Relaxed structures from a DFT study of these cases:
- bis(ethylcyclopentadienyl)ruthenium adsorbed on a full inhibitor layer of ethanethiol (bound by EtSH → C2H5S* + ½ H2; 6.1 per nm²) on bare Cu(111)
- the reaction [C2H5S]* + Ru(EtCp)2 → EtCp* + [C2H5S]Ru(EtCp) (Ru(EtCp)2 = bis(ethylcyclopentadienyl)ruthenium) at a full inhibitor layer of ethanethiol (bound by EtSH → C2H5S* + ½ H2; 6.1 per nm²) on bare Cu(111)
- bis(ethylcyclopentadienyl)ruthenium adsorbed on a full inhibitor layer of ethanethiol (bound by EtSH → C2H5S* + ½ H2; 6.1 per nm²), less one molecule per cell, on bare Cu(111)
- the reaction Ru(EtCp)2 → C14H17Ru* + H* (by C-H scission; Ru(EtCp)2 = bis(ethylcyclopentadienyl)ruthenium) at a full inhibitor layer of ethanethiol (bound by EtSH → C2H5S* + ½ H2; 6.1 per nm²), less one molecule per cell, on bare Cu(111)
- the reaction [C2H5S]* + Ru(EtCp)2 → EtCp* + [C2H5S]Ru(EtCp) (Ru(EtCp)2 = bis(ethylcyclopentadienyl)ruthenium) at a full inhibitor layer of ethanethiol (bound by EtSH → C2H5S* + ½ H2; 6.1 per nm²), less one molecule per cell, on bare Cu(111)

They can include metastable forms and reference structures, such as a clean host or a free molecule. Learned potentials proposed many of the starting structures, and made any amorphous part.

A slab (C32Cu108H63RuS9), relaxed in r2SCAN+rVV10 with the first 54 atoms held:
213
Lattice="13.0813 0 0 -6.5407 11.3288 0 0 0 30" pbc="T T F"
Cu 2.907 0 6
Cu 7.267 0 6
Cu 11.628 0 6
Cu 0.727 1.259 6
Cu 5.087 1.259 6
Cu 9.448 1.259 6
Cu -1.454 2.518 6
Cu 2.907 2.518 6
Cu 7.267 2.518 6
Cu 0.727 3.776 6
Cu 5.087 3.776 6
Cu 9.448 3.776 6
Cu -1.454 5.035 6
Cu 2.907 5.035 6
Cu 7.267 5.035 6
Cu -3.634 6.294 6
Cu 0.727 6.294 6
Cu 5.087 6.294 6
Cu -1.454 7.553 6
Cu 2.907 7.553 6
Cu 7.267 7.553 6
Cu -3.634 8.811 6
Cu 0.727 8.811 6
Cu 5.087 8.811 6
Cu -5.814 10.07 6
Cu -1.453 10.07 6
Cu 2.907 10.07 6
Cu 1.454 0 8.056
Cu 5.814 0 8.056
Cu 10.174 0 8.056
Cu -0.727 1.259 8.056
Cu 3.634 1.259 8.056
Cu 7.994 1.259 8.056
Cu 1.454 2.518 8.056
Cu 5.814 2.518 8.056
Cu 10.174 2.518 8.056
Cu -0.727 3.776 8.056
Cu 3.634 3.776 8.056
Cu 7.994 3.776 8.056
Cu -2.907 5.035 8.056
Cu 1.454 5.035 8.056
Cu 5.814 5.035 8.056
Cu -0.727 6.294 8.056
Cu 3.634 6.294 8.056
Cu 7.994 6.294 8.056
Cu -2.907 7.553 8.056
Cu 1.454 7.553 8.056
Cu 5.814 7.553 8.056
Cu -5.087 8.811 8.056
Cu -0.727 8.811 8.056
Cu 3.634 8.811 8.056
Cu -2.907 10.07 8.056
Cu 1.454 10.07 8.056
Cu 5.814 10.07 8.056
Cu 2.17 1.247 10.132
Cu 6.52 1.242 10.132
Cu 10.9 1.26 10.119
Cu 0.001 2.523 10.095
Cu 4.352 2.507 10.088
Cu 8.71 2.521 10.082
Cu 6.536 3.744 10.097
Cu -2.174 3.771 10.118
Cu 2.183 3.756 10.099
Cu -0.001 5.034 10.119
Cu 4.349 5.026 10.132
Cu 8.7 5.014 10.128
Cu -2.191 6.296 10.074
Cu 2.18 6.294 10.086
Cu 6.533 6.286 10.101
Cu 0.009 7.547 10.115
Cu 4.365 7.537 10.098
Cu 8.713 7.519 10.096
Cu -2.206 8.792 10.126
Cu 2.179 8.816 10.115
Cu 6.532 8.8 10.135
Cu -4.368 10.065 10.093
Cu -0.012 10.073 10.076
Cu 4.36 10.07 10.096
Cu -2.184 11.297 10.095
Cu 2.19 11.324 10.123
Cu 6.542 11.31 10.097
Cu 5.069 1.217 12.142
Cu 0.741 1.269 12.137
Cu 9.462 1.301 12.144
Cu 5.078 3.716 12.122
Cu 0.748 3.761 12.15
Cu 2.897 5.048 12.14
Cu 7.263 4.991 12.14
Cu -1.437 5.075 12.136
Cu 2.913 7.541 12.115
Cu 7.27 7.497 12.148
Cu -1.43 7.551 12.133
Cu -3.66 8.773 12.144
Cu 5.106 8.82 12.147
Cu 0.742 8.851 12.137
Cu -3.627 11.28 12.14
Cu 0.747 11.322 12.143
Cu 5.097 11.312 12.133
Cu 7.227 2.453 12.168
Cu -1.427 2.61 12.163
Cu 2.911 2.561 12.16
Cu 9.474 3.766 12.158
Cu 9.403 6.233 12.15
Cu 5.075 6.343 12.164
Cu 0.757 6.384 12.167
Cu -1.504 10.006 12.153
Cu -5.807 10.122 12.16
Cu 2.928 10.155 12.179
S -0.739 1.315 13.905
S 3.609 1.357 13.949
S 5.818 5.107 13.895
S -2.294 6.278 13.93
S 3.657 8.875 13.92
S 7.925 8.899 13.949
S -0.119 10.054 13.945
S 8.601 2.515 13.981
S 1.33 5.076 13.951
H 8.334 0.329 14.944
H -1.14 4.455 15.027
H 3.271 6.003 15.026
H -0.286 7.899 14.99
H 10.012 0.898 15.083
H 5.297 2.665 15.063
H 7.42 6.411 15.122
H -3.103 8.482 15.133
H -3.481 10.217 15.064
H 5.625 0.922 15.183
C 8.964 1.178 15.215
H 0.999 2.37 15.174
H 3.234 4.24 15.157
H 1.334 8.598 15.186
H 5.183 10.221 15.182
H 1.064 0.609 15.326
C 4.855 1.691 15.285
H 10.189 4.414 15.304
C -2.009 5.058 15.296
C 2.637 5.147 15.26
C 0.263 8.804 15.257
C -3.892 9.225 15.269
C 0.4 1.475 15.355
C 6.866 5.503 15.37
H 5.51 8.5 15.402
C 4.721 9.253 15.387
H 7.568 4.67 15.462
H 5.251 6.455 16.45
C -0.391 1.558 16.643
C 4.189 1.649 16.646
C 8.681 1.675 16.618
H -1.062 2.421 16.638
C 2.002 5.27 16.631
C 5.993 5.668 16.599
C -1.805 5.806 16.595
H -0.877 6.38 16.572
C -4.529 9.133 16.641
C -0.132 9.34 16.618
H 3.107 10.011 16.611
H 7.652 2.033 16.706
H 3.4 2.4 16.731
H 1.439 6.202 16.716
C 3.896 9.257 16.657
H -1.206 9.538 16.666
H 3.743 0.67 16.838
H 12.082 0.663 16.796
H 1.317 4.441 16.83
H 5.46 4.742 16.831
H -2.628 6.502 16.781
H 8.143 8.136 16.824
H 3.423 8.286 16.828
H -5.341 9.856 16.755
H 0.393 10.271 16.845
H 9.353 2.489 16.902
H 8.823 0.866 17.343
H 4.928 1.843 17.431
H -1.76 5.111 17.439
H 2.777 5.268 17.405
H 0.116 8.612 17.398
H -3.782 9.338 17.415
H 0.287 1.654 17.497
H 8.935 4.639 17.53
H 6.604 5.929 17.467
H 4.534 9.477 17.519
C 8.701 4.754 18.576
H -0.636 3.679 18.733
H 7.484 2.93 19.028
H 10.943 1.481 19.129
H 0.497 5.748 19.145
H -3.414 6.706 19.105
C 7.924 3.856 19.367
C 9.085 5.848 19.41
H -1.018 6.579 19.489
C -1.123 3.407 19.656
C 11.166 2.237 19.867
C -0.063 6.276 19.92
Ru 9.927 4.001 20.213
H 0.502 7.172 20.181
C 7.835 4.396 20.687
C 8.555 5.634 20.722
C -1.068 4.151 20.879
C -0.281 5.396 21.144
C 10.727 2.246 21.226
H 7.317 3.942 21.518
H 0.694 5.108 21.559
H 10.112 1.498 21.7
H 7.904 7.37 21.745
C -1.831 3.422 21.845
H -3.449 7.102 21.801
H -0.787 5.966 21.929
C 8.667 6.591 21.867
H -1.971 3.714 22.876
C 8.51 5.95 23.239
H 9.241 5.152 23.377
H 7.516 5.515 23.361
H 8.646 6.687 24.031

A slab (C32Cu108H63RuS9), relaxed in r2SCAN+rVV10 with the first 54 atoms held:
213
Lattice="13.0813 0 0 -6.5407 11.3288 0 0 0 30" pbc="T T F"
Cu 2.907 0 6
Cu 7.267 0 6
Cu 11.628 0 6
Cu 0.727 1.259 6
Cu 5.087 1.259 6
Cu 9.448 1.259 6
Cu -1.454 2.518 6
Cu 2.907 2.518 6
Cu 7.267 2.518 6
Cu 0.727 3.776 6
Cu 5.087 3.776 6
Cu 9.448 3.776 6
Cu -1.454 5.035 6
Cu 2.907 5.035 6
Cu 7.267 5.035 6
Cu -3.634 6.294 6
Cu 0.727 6.294 6
Cu 5.087 6.294 6
Cu -1.454 7.553 6
Cu 2.907 7.553 6
Cu 7.267 7.553 6
Cu -3.634 8.811 6
Cu 0.727 8.811 6
Cu 5.087 8.811 6
Cu -5.814 10.07 6
Cu -1.453 10.07 6
Cu 2.907 10.07 6
Cu 1.454 0 8.056
Cu 5.814 0 8.056
Cu 10.174 0 8.056
Cu -0.727 1.259 8.056
Cu 3.634 1.259 8.056
Cu 7.994 1.259 8.056
Cu 1.454 2.518 8.056
Cu 5.814 2.518 8.056
Cu 10.174 2.518 8.056
Cu -0.727 3.776 8.056
Cu 3.634 3.776 8.056
Cu 7.994 3.776 8.056
Cu -2.907 5.035 8.056
Cu 1.454 5.035 8.056
Cu 5.814 5.035 8.056
Cu -0.727 6.294 8.056
Cu 3.634 6.294 8.056
Cu 7.994 6.294 8.056
Cu -2.907 7.553 8.056
Cu 1.454 7.553 8.056
Cu 5.814 7.553 8.056
Cu -5.087 8.811 8.056
Cu -0.727 8.811 8.056
Cu 3.634 8.811 8.056
Cu -2.907 10.07 8.056
Cu 1.454 10.07 8.056
Cu 5.814 10.07 8.056
Cu 2.172 1.249 10.132
Cu 6.52 1.241 10.133
Cu 10.899 1.261 10.12
Cu -0.001 2.519 10.092
Cu 4.354 2.509 10.092
Cu 8.711 2.52 10.08
Cu 6.538 3.744 10.097
Cu -2.174 3.772 10.119
Cu 2.184 3.758 10.099
Cu 0 5.036 10.117
Cu 4.351 5.026 10.132
Cu 8.698 5.015 10.131
Cu -2.191 6.297 10.076
Cu 2.18 6.293 10.089
Cu 6.534 6.287 10.098
Cu 0.01 7.548 10.117
Cu 4.365 7.537 10.098
Cu 8.716 7.521 10.095
Cu -2.204 8.795 10.129
Cu 2.179 8.816 10.117
Cu 6.532 8.802 10.134
Cu -4.367 10.065 10.095
Cu -0.011 10.073 10.079
Cu 4.359 10.071 10.097
Cu -2.183 11.297 10.096
Cu 2.19 11.323 10.125
Cu 6.542 11.311 10.099
Cu 5.071 1.218 12.146
Cu 0.743 1.269 12.138
Cu 9.461 1.301 12.148
Cu 5.087 3.718 12.128
Cu 0.741 3.759 12.13
Cu 2.914 5.048 12.144
Cu 7.252 4.993 12.149
Cu -1.433 5.074 12.138
Cu 2.912 7.544 12.117
Cu 7.272 7.5 12.141
Cu -1.429 7.555 12.133
Cu -3.657 8.774 12.145
Cu 5.107 8.825 12.147
Cu 0.744 8.853 12.144
Cu -3.627 11.28 12.139
Cu 0.747 11.323 12.148
Cu 5.097 11.318 12.132
Cu 7.228 2.454 12.165
Cu -1.43 2.609 12.17
Cu 2.911 2.566 12.163
Cu 9.47 3.768 12.152
Cu 9.4 6.234 12.15
Cu 5.082 6.349 12.161
Cu 0.752 6.385 12.171
Cu -1.499 10.011 12.161
Cu -5.807 10.123 12.163
Cu 2.929 10.156 12.186
S -0.721 1.333 13.915
S 3.612 1.355 13.945
S 1.421 5.09 13.922
S 5.778 5.116 13.917
S -2.281 6.284 13.921
S 3.667 8.884 13.926
S 7.938 8.896 13.946
S 8.599 2.528 13.976
S -0.114 10.042 13.96
H 8.323 0.377 15.014
H 10.523 4.175 15.032
H -0.325 7.883 14.999
H 10.016 0.917 15.08
H 0.999 2.472 15.138
H 5.303 2.661 15.053
H 3.13 6.252 15.136
H 7.448 6.411 15.06
H -3.45 10.193 15.058
H 5.594 0.916 15.227
C 8.979 1.222 15.237
H -3.133 8.449 15.185
H 1.309 8.552 15.197
H 5.176 10.258 15.182
C 4.838 1.702 15.294
H 3.283 4.5 15.322
H -0.921 4.832 15.267
C -1.988 5.072 15.286
C 2.578 5.332 15.345
C 6.896 5.511 15.341
C 0.242 8.778 15.267
C -3.899 9.223 15.283
H 1.096 0.72 15.358
C 0.417 1.574 15.355
H 7.596 4.674 15.414
H 5.52 8.541 15.415
C 4.723 9.286 15.393
H 9.604 5.988 16.547
H 5.341 6.495 16.479
C -0.372 1.694 16.642
C 4.146 1.715 16.642
C 8.757 1.773 16.631
H -1.054 2.547 16.607
C 1.808 5.405 16.647
C -2.428 5.683 16.598
C 6.082 5.703 16.606
H 1.093 6.232 16.632
C -4.568 9.194 16.643
C -0.144 9.316 16.63
H 3.095 10.032 16.604
H 3.372 2.484 16.687
C 3.895 9.291 16.661
H -1.212 9.546 16.672
H -5.347 9.956 16.721
H 12.115 0.796 16.829
H 7.727 2.117 16.76
H 9.427 2.612 16.836
H 1.253 4.481 16.834
H -1.833 6.567 16.846
H 8.054 8.222 16.839
H 3.437 8.315 16.843
H 3.675 0.752 16.855
H 5.551 4.787 16.879
H 0.407 10.23 16.868
H 8.954 1.001 17.383
H 4.874 1.918 17.435
H -2.328 4.966 17.418
H 6.733 5.974 17.441
H 0.077 8.575 17.405
H -3.828 9.382 17.429
H 0.307 1.833 17.489
H 2.497 5.562 17.484
H 4.528 9.532 17.521
H 8.37 4.193 18.102
H -0.687 4.148 18.666
H -3.689 6.547 18.943
H 0.294 6.29 19.046
H 11.162 1.796 19.115
C 8.414 4.538 19.123
C -1.02 3.783 19.626
C 8.956 5.782 19.569
H -1.267 6.901 19.593
C 11.414 2.531 19.864
C -0.235 6.718 19.9
H 0.235 7.675 20.133
H 7.474 2.859 20.268
C 7.937 3.835 20.269
Ru 10.082 4.149 20.472
C -0.873 4.469 20.875
C 8.821 5.859 20.992
C -0.191 5.782 21.103
C 11.159 2.43 21.265
C 8.188 4.645 21.419
H 0.855 5.593 21.375
H -3.029 7.539 21.374
H 10.679 1.603 21.765
C -3.886 7.038 21.835
H 8.372 7.763 21.807
C -1.433 3.621 21.885
H -0.647 6.269 21.97
H 7.947 4.383 22.438
H -1.472 3.846 22.94
H -2.765 5.96 23.337
C -3.57 6.695 23.285
H 8.642 6.274 23.792
H -3.264 7.584 23.838

A slab (C32Cu108H63RuS9), relaxed in r2SCAN+rVV10 with the first 54 atoms held:
213
Lattice="13.0813 0 0 -6.5407 11.3288 0 0 0 30" pbc="T T F"
Cu 2.907 0 6
Cu 7.267 0 6
Cu 11.628 0 6
Cu 0.727 1.259 6
Cu 5.087 1.259 6
Cu 9.448 1.259 6
Cu -1.454 2.518 6
Cu 2.907 2.518 6
Cu 7.267 2.518 6
Cu 0.727 3.776 6
Cu 5.087 3.776 6
Cu 9.448 3.776 6
Cu -1.454 5.035 6
Cu 2.907 5.035 6
Cu 7.267 5.035 6
Cu -3.634 6.294 6
Cu 0.727 6.294 6
Cu 5.087 6.294 6
Cu -1.454 7.553 6
Cu 2.907 7.553 6
Cu 7.267 7.553 6
Cu -3.634 8.811 6
Cu 0.727 8.811 6
Cu 5.087 8.811 6
Cu -5.814 10.07 6
Cu -1.453 10.07 6
Cu 2.907 10.07 6
Cu 1.454 0 8.056
Cu 5.814 0 8.056
Cu 10.174 0 8.056
Cu -0.727 1.259 8.056
Cu 3.634 1.259 8.056
Cu 7.994 1.259 8.056
Cu 1.454 2.518 8.056
Cu 5.814 2.518 8.056
Cu 10.174 2.518 8.056
Cu -0.727 3.776 8.056
Cu 3.634 3.776 8.056
Cu 7.994 3.776 8.056
Cu -2.907 5.035 8.056
Cu 1.454 5.035 8.056
Cu 5.814 5.035 8.056
Cu -0.727 6.294 8.056
Cu 3.634 6.294 8.056
Cu 7.994 6.294 8.056
Cu -2.907 7.553 8.056
Cu 1.454 7.553 8.056
Cu 5.814 7.553 8.056
Cu -5.087 8.811 8.056
Cu -0.727 8.811 8.056
Cu 3.634 8.811 8.056
Cu -2.907 10.07 8.056
Cu 1.454 10.07 8.056
Cu 5.814 10.07 8.056
Cu 8.738 0.003 10.107
Cu 2.16 1.255 10.078
Cu 6.523 1.273 10.109
Cu -0.04 2.539 10.111
Cu 4.348 2.511 10.104
Cu 8.714 2.528 10.138
Cu 2.171 3.735 10.106
Cu 10.88 3.749 10.1
Cu -0.015 5.027 10.1
Cu 4.361 5.013 10.067
Cu 8.726 5.017 10.083
Cu -2.164 6.311 10.072
Cu 2.176 6.293 10.097
Cu 6.568 6.255 10.103
Cu 0.012 7.525 10.104
Cu 4.382 7.522 10.098
Cu 8.713 7.554 10.081
Cu -2.217 8.808 10.107
Cu 2.187 8.805 10.117
Cu 6.513 8.802 10.135
Cu -0.018 10.035 10.088
Cu -4.385 10.064 10.085
Cu 4.365 10.077 10.118
Cu -2.187 11.318 10.112
Cu 6.516 11.3 10.122
Cu 10.863 1.265 10.162
Cu 6.561 3.76 10.176
Cu 0.71 1.271 12.048
Cu 0.688 11.278 12.025
Cu 5.051 3.736 12.141
Cu 2.927 4.991 12.057
Cu -1.472 5.063 12.08
Cu 5.125 6.251 12.113
Cu -3.602 6.405 12.069
Cu 2.952 7.442 12.13
Cu 7.236 7.519 12.099
Cu -1.435 7.591 12.135
Cu 0.801 8.758 12.145
Cu 2.902 10.123 12.146
Cu -3.714 11.316 12.08
Cu 11.61 0.046 12.227
Cu 5.104 1.242 12.169
Cu 9.378 1.269 12.213
Cu 2.882 2.499 12.199
Cu 7.241 2.464 12.232
Cu -1.478 2.577 12.213
Cu 0.748 3.748 12.167
Cu 7.473 4.999 12.232
Cu 0.748 6.277 12.176
Cu -3.676 8.835 12.164
Cu 5.05 8.804 12.178
Cu -1.533 10.099 12.155
Cu 7.207 10.1 12.225
S 9.723 4.528 13.239
S 5.855 5.046 13.891
S -0.668 8.911 13.919
S 3.381 8.85 13.944
S 3.798 1.376 13.993
S 0.505 4.992 14.029
S -5.015 8.926 14.027
H 0.808 10.994 14.131
S 11.777 1.391 14.202
S 8.362 1.854 14.263
H 1.039 0.865 14.382
H 2.847 5.254 14.585
C 7.792 0.248 14.944
C 9.966 4.909 15.004
H 4.579 6.725 15.047
C 0.311 1.295 15.075
H 3.974 3.482 15.121
H -2.256 5.568 15.082
H -0.751 6.87 15.149
H -2.334 7.673 15.139
H 5.493 8.991 15.124
H -2.976 9.696 15.079
H 4.583 10.499 15.146
C 1.942 5.109 15.183
H 8.419 6.389 15.218
H 2.145 11.013 15.223
H 0.63 2.319 15.279
C 5.5 6.2 15.301
H 6.317 6.925 15.294
C -1.264 7.824 15.288
C 4.506 9.423 15.295
C 4.317 2.485 15.375
H 5.406 2.507 15.377
C -4.025 9.741 15.37
H -4.299 10.791 15.366
H 10.257 3.951 15.466
H 7.911 4.727 15.529
H 5.777 0.294 15.68
Cu 10.268 2.005 15.695
H 2.01 4.141 15.685
C 8.723 5.44 15.665
H 1.722 7.196 15.662
C 6.789 0.365 16.08
H -0.682 3.887 16.052
H 6.549 10.735 16.056
C 1.749 6.233 16.177
C 0.176 0.447 16.325
H 6.881 1.307 16.621
C 5.389 5.484 16.634
C -0.948 8.436 16.637
C 3.741 2.01 16.693
H 2.65 2.053 16.674
H 4.473 4.897 16.697
H 8.878 5.585 16.739
H 0.822 6.106 16.74
H -3.903 8.068 16.746
H 0.127 8.59 16.746
C -4.293 9.087 16.711
C 3.968 9.09 16.67
H 9.267 0.758 16.839
H 6.23 4.81 16.8
H 3.884 8.015 16.825
H -1.444 9.398 16.766
H 2.979 9.526 16.834
H 0.385 10.883 16.797
H 1.087 0.491 16.929
H 12.421 0.792 16.938
H 4.032 0.98 16.913
H 2.574 6.249 16.896
H 7.718 9.039 16.924
C -0.768 3.979 17.125
H -2.214 5.671 17.36
H 5.379 6.217 17.448
H -1.275 7.772 17.443
H 4.649 9.486 17.432
H 4.092 2.646 17.513
H -3.815 9.66 17.513
H 8.04 3.075 17.578
C 9.465 1.355 17.731
C -1.568 4.939 17.815
H 0.643 2.429 17.896
C -0.05 3.228 18.101
C 8.718 2.496 18.187
Ru 10.871 2.946 18.44
H 10.901 0.027 18.824
C 10.248 0.885 18.837
H 7.234 4.837 18.998
C -1.343 4.771 19.213
H 8.847 5.496 19.258
C -0.401 3.707 19.399
C 9.015 2.717 19.565
C 7.994 5.032 19.757
H 1.473 1.669 19.982
C 9.959 1.711 19.959
H -1.806 5.343 20.006
H -0.151 1.124 20.396
C 8.413 3.75 20.466
H 7.577 5.748 20.465
C 0.653 1.802 20.69
C 0.165 3.245 20.705
H 10.38 1.608 20.949
H 7.54 3.307 20.96
H 0.998 3.907 20.972
H 9.128 3.977 21.263
H -0.591 3.381 21.485
H 1.016 1.504 21.674

A slab (C32Cu108H63RuS9), relaxed in r2SCAN+rVV10 with the first 54 atoms held:
213
Lattice="13.0813 0 0 -6.5407 11.3288 0 0 0 30" pbc="T T F"
Cu 2.907 0 6
Cu 7.267 0 6
Cu 11.628 0 6
Cu 0.727 1.259 6
Cu 5.087 1.259 6
Cu 9.448 1.259 6
Cu -1.454 2.518 6
Cu 2.907 2.518 6
Cu 7.267 2.518 6
Cu 0.727 3.776 6
Cu 5.087 3.776 6
Cu 9.448 3.776 6
Cu -1.454 5.035 6
Cu 2.907 5.035 6
Cu 7.267 5.035 6
Cu -3.634 6.294 6
Cu 0.727 6.294 6
Cu 5.087 6.294 6
Cu -1.454 7.553 6
Cu 2.907 7.553 6
Cu 7.267 7.553 6
Cu -3.634 8.811 6
Cu 0.727 8.811 6
Cu 5.087 8.811 6
Cu -5.814 10.07 6
Cu -1.453 10.07 6
Cu 2.907 10.07 6
Cu 1.454 0 8.056
Cu 5.814 0 8.056
Cu 10.174 0 8.056
Cu -0.727 1.259 8.056
Cu 3.634 1.259 8.056
Cu 7.994 1.259 8.056
Cu 1.454 2.518 8.056
Cu 5.814 2.518 8.056
Cu 10.174 2.518 8.056
Cu -0.727 3.776 8.056
Cu 3.634 3.776 8.056
Cu 7.994 3.776 8.056
Cu -2.907 5.035 8.056
Cu 1.454 5.035 8.056
Cu 5.814 5.035 8.056
Cu -0.727 6.294 8.056
Cu 3.634 6.294 8.056
Cu 7.994 6.294 8.056
Cu -2.907 7.553 8.056
Cu 1.454 7.553 8.056
Cu 5.814 7.553 8.056
Cu -5.087 8.811 8.056
Cu -0.727 8.811 8.056
Cu 3.634 8.811 8.056
Cu -2.907 10.07 8.056
Cu 1.454 10.07 8.056
Cu 5.814 10.07 8.056
Cu 6.512 1.247 10.099
Cu 2.164 1.259 10.112
Cu 10.892 1.254 10.12
Cu -0.012 2.523 10.089
Cu 4.353 2.524 10.125
Cu 8.713 2.521 10.084
Cu 6.529 3.75 10.101
Cu 2.176 3.763 10.126
Cu 10.903 3.768 10.134
Cu -0.022 5.033 10.102
Cu 4.355 5.019 10.124
Cu 8.716 5.025 10.135
Cu -2.186 6.286 10.093
Cu 2.188 6.296 10.107
Cu 6.542 6.293 10.085
Cu 0.018 7.53 10.123
Cu 4.361 7.525 10.101
Cu 8.729 7.524 10.097
Cu -2.193 8.81 10.114
Cu 2.17 8.804 10.134
Cu 6.529 8.801 10.125
Cu -0.006 10.049 10.084
Cu -4.371 10.061 10.075
Cu 4.366 10.07 10.087
Cu -2.178 11.307 10.113
Cu 2.194 11.317 10.104
Cu 6.54 11.317 10.089
Cu 0.711 1.28 12.129
Cu 9.441 1.258 12.148
Cu 7.216 2.467 12.122
Cu 0.673 3.763 12.123
Cu 7.258 5.009 12.112
Cu 2.965 5.058 12.143
Cu 7.278 7.502 12.13
Cu -1.446 7.553 12.084
Cu -3.626 8.812 12.121
Cu 5.074 8.813 12.13
Cu -5.83 10.125 12.134
Cu -3.67 11.297 12.09
Cu 0.725 11.305 12.063
Cu 5.089 11.295 12.14
Cu 5.111 1.244 12.159
Cu 2.888 2.543 12.182
Cu -1.462 2.566 12.174
Cu 5.117 3.757 12.215
Cu 9.448 3.779 12.175
Cu -1.454 5.037 12.193
Cu 0.747 6.284 12.168
Cu 5.135 6.332 12.153
Cu 9.424 6.277 12.205
Cu 2.934 7.527 12.163
Cu 0.744 8.802 12.196
Cu -1.458 10.079 12.193
Cu 2.922 10.139 12.152
S 12.319 1.234 13.936
S 3.714 1.323 13.917
S 8.653 2.463 13.919
S 1.579 4.918 13.908
S -5.116 8.882 13.873
S -2.254 6.146 13.993
S 3.395 8.871 13.971
S 5.311 5.161 14.054
S -0.471 9.283 14.07
H 1.272 10.89 14.502
H 7.339 6.233 14.83
H 6.229 0.164 15.021
H 7.428 4.467 14.965
H 5.385 7.963 14.97
H 5.415 9.733 14.965
C 0.353 10.626 15.029
H 1.181 0.387 15.065
H 9.571 4.425 15.077
C 6.795 5.337 15.141
H 1.997 6.97 15.073
H -3.422 10.054 15.114
H 1.058 2.147 15.207
H -3.219 8.299 15.205
C 4.798 8.858 15.179
C 0.502 1.21 15.292
H 5.295 2.463 15.322
C 1.413 6.085 15.335
C -3.946 9.111 15.286
H 9.308 0.641 15.369
H 0.36 6.368 15.387
C 9.299 1.725 15.493
C 4.24 2.213 15.455
H 3.672 3.144 15.475
C -2.824 5.178 15.46
H 10.334 2.057 15.559
H -1.079 3.917 15.556
H -3.381 5.885 16.079
C -1.674 4.553 16.218
H 1.236 9.21 16.385
C 0.647 10.129 16.43
H 2.981 5.174 16.5
H 4.557 0.422 16.64
C -0.161 1.051 16.646
H 7.424 1.885 16.57
C 1.92 5.416 16.596
C 6.362 5.418 16.594
C 4.271 8.87 16.6
C -4.708 9.093 16.592
H -5.432 9.909 16.642
H 12.315 0.143 16.689
C 3.994 1.358 16.681
C 8.472 2.174 16.68
H -1.023 5.309 16.657
H 7.822 8.156 16.716
H 2.936 1.105 16.775
H 8.51 3.258 16.802
H 1.373 4.494 16.808
H 5.705 6.274 16.767
H 3.643 7.997 16.795
H -1.635 8.105 16.837
H 3.678 9.765 16.796
H -0.805 1.9 16.877
H 5.827 4.515 16.898
H -2.064 3.943 17.04
H -0.272 9.919 16.981
H 1.217 10.871 16.996
H 7.239 5.526 17.242
H 5.108 8.852 17.306
H 0.602 0.989 17.43
H -4.013 9.194 17.431
H 1.795 6.082 17.455
H 8.857 1.717 17.598
H 4.292 1.899 17.584
C -1.584 7.644 17.814
H -3.686 6.966 18.193
H 0.575 7.867 18.359
C -2.661 7.032 18.526
C -0.407 7.497 18.61
H -3.579 10.897 18.864
H 5.612 0.015 18.973
H -5.751 10 19.425
H 7.848 8.319 19.513
Ru -1.861 8.675 19.719
C -2.922 10.587 19.663
C -1.515 10.831 19.72
C -2.164 6.5 19.756
C -0.763 6.794 19.803
C 7.451 9.15 20.099
H 10.102 4.658 20.405
H 6.461 8.875 20.466
H -0.088 6.537 20.605
C -2.968 5.704 20.736
H 9.075 6.046 20.69
C -3.312 9.876 20.845
C -1.022 10.276 20.939
C -4.697 9.484 21.256
H 0.002 10.293 21.277
C -2.128 9.692 21.629
H -5.13 10.303 21.844
H -4.628 8.629 21.936
C -2.462 5.771 22.17
H -1.45 5.371 22.253
H -2.441 6.804 22.52
H -2.086 9.198 22.589
H 9.979 5.192 22.836
